Relaxed structures: P63/mmc V2AlC(0001) on Fd-3m LiGa(111)

9 cells of V2AlC(0001) on 4 of LiGa(111), with [2-1-10] along [10-1]; the film is strained by +0.5% and +0.5% in the plane and −0.3% along its normal. The learned potential PET-MAD placed the film on the substrate, for up to three pairs of terminations. DFT then relaxed up to 6 Å on each side of the interface, with the rest of the substrate held and the rest of the film rigid, and the same atoms of each slab alone.

The strained slab of P63/mmc V2AlC(0001) alone (18 Al, 18 C and 36 V atoms), relaxed in r2SCAN+rVV10:
72
Lattice="8.682 0 0 -4.341 7.5188 0 0 0 24" pbc="T T F"
V 0.703 2.116 6.532
V 3.597 2.116 6.532
V 6.491 2.116 6.532
V -0.744 4.622 6.532
V 2.15 4.622 6.532
V 5.044 4.622 6.532
V -2.191 7.128 6.532
V 0.703 7.128 6.532
V 3.597 7.128 6.532
C 2.143 1.284 7.566
C 5.037 1.284 7.566
C 7.931 1.284 7.566
C 0.696 3.79 7.566
C 3.59 3.79 7.566
C 6.484 3.79 7.566
C -0.751 6.296 7.566
C 2.143 6.296 7.566
C 5.037 6.296 7.566
V 0.696 0.449 8.709
V 3.59 0.449 8.709
V 6.484 0.449 8.709
V -0.751 2.955 8.709
V 2.143 2.955 8.709
V 5.037 2.955 8.709
V -2.198 5.461 8.709
V 0.696 5.461 8.709
V 3.59 5.461 8.709
Al 0.701 2.116 10.872
Al 3.595 2.116 10.872
Al 6.489 2.116 10.872
Al -0.746 4.622 10.872
Al 2.148 4.622 10.872
Al 5.042 4.622 10.872
Al -2.193 7.128 10.872
Al 0.701 7.128 10.872
Al 3.595 7.128 10.872
V 0.701 0.448 13.016
V 3.595 0.448 13.016
V 6.489 0.448 13.016
V -0.746 2.954 13.016
V 2.148 2.954 13.016
V 5.042 2.954 13.016
V -2.193 5.46 13.016
V 0.701 5.46 13.016
V 3.595 5.46 13.016
C 2.148 1.284 14.142
C 5.042 1.284 14.142
C 7.936 1.284 14.142
C 0.701 3.79 14.142
C 3.595 3.79 14.142
C 6.489 3.79 14.142
C -0.746 6.297 14.142
C 2.148 6.297 14.142
C 5.042 6.297 14.142
V 0.701 2.118 15.26
V 3.595 2.118 15.26
V 6.489 2.118 15.26
V -0.746 4.624 15.26
V 2.148 4.624 15.26
V 5.042 4.624 15.26
V -2.193 7.13 15.26
V 0.701 7.13 15.26
V 3.595 7.13 15.26
Al 0.702 0.449 17.461
Al 3.596 0.449 17.461
Al 6.49 0.449 17.461
Al -0.745 2.956 17.461
Al 2.149 2.956 17.461
Al 5.043 2.956 17.461
Al -2.192 5.462 17.461
Al 0.702 5.462 17.461
Al 3.596 5.462 17.461
